Relaxed crystal structures

FeCl2 (P63/mmc), relaxed in r2SCAN+rVV10:
{"group": "P6_3/mmc", "cell": {"a": 3.339, "c": 12.305}, "sites": [["Fe", "2c", "1/3", "2/3", 0.25], ["Cl", "4f", "1/3", "2/3", 0.6259]]}

Fe3ICl5 (P31m), relaxed in r2SCAN+rVV10:
{"group": "P31m", "cell": {"a": 6.008, "c": 6.729}, "sites": [["Fe", "3c", 0.2687, 0, 0], ["I", "1a", 0, 0, 0.3167], ["Cl", "2b", "1/3", "2/3", 0.1749], ["Cl", "3c", 0.6682, 0, 0.7789]]}

FeCl2 (P31m), relaxed in r2SCAN+rVV10:
{"group": "P31m", "cell": {"a": 5.94, "c": 6.012}, "sites": [["Fe", "3c", 0.2771, 0, 0], ["Cl", "1a", 0, 0, 0.2831], ["Cl", "2b", "1/3", "2/3", 0.2106], ["Cl", "3c", 0.6634, 0, 0.7573]]}

Fe3Br2Cl4 (P31m), relaxed in r2SCAN+rVV10:
{"group": "P31m", "cell": {"a": 6.079, "c": 6.086}, "sites": [["Fe", "3c", 0.2671, 0, 0], ["Cl", "1a", 0, 0, 0.2829], ["Br", "2b", "1/3", "2/3", 0.2268], ["Cl", "3c", 0.6672, 0, 0.7622]]}

FeCl2 (P-6m2), relaxed in r2SCAN+rVV10:
{"group": "P-6m2", "cell": {"a": 3.335, "c": 6.64}, "sites": [["Fe", "1a", 0, 0, 0], ["Cl", "2h", "1/3", "2/3", 0.2302]]}

Fe2RuCl6 (C2/m), relaxed in r2SCAN+rVV10:
{"group": "C2/m", "cell": {"a": 6.185, "b": 10.34, "c": 6.142, "beta": 109.89}, "sites": [["Ru", "2a", 0, 0, 0], ["Fe", "4g", 0, 0.3272, 0], ["Cl", "4i", 0.754, 0, 0.229], ["Cl", "8j", 0.2454, 0.1622, 0.2398]]}

Fe2RuCl6 (C2/m), relaxed in r2SCAN+rVV10:
{"group": "C2/m", "cell": {"a": 6.188, "b": 10.345, "c": 5.767, "beta": 89.65}, "sites": [["Ru", "2a", 0, 0, 0], ["Fe", "4g", 0, 0.3271, 0], ["Cl", "4i", 0.6748, 0, 0.2292], ["Cl", "8j", 0.1636, 0.1624, 0.2398]]}

Fe2RuCl6 (P-1), relaxed in r2SCAN+rVV10:
{"group": "P-1", "cell": {"a": 6.03, "b": 6.026, "c": 6.707, "alpha": 63.51, "beta": 115.95, "gamma": 118.22}, "sites": [["Ru", "1a", 0, 0, 0], ["Fe", "2i", 0.6732, 0.3269, 0.0011], ["Cl", "2i", 0.7511, 0.598, 0.2301], ["Cl", "2i", 0.0813, 0.2452, 0.2405], ["Cl", "2i", 0.4045, 0.919, 0.2403]]}
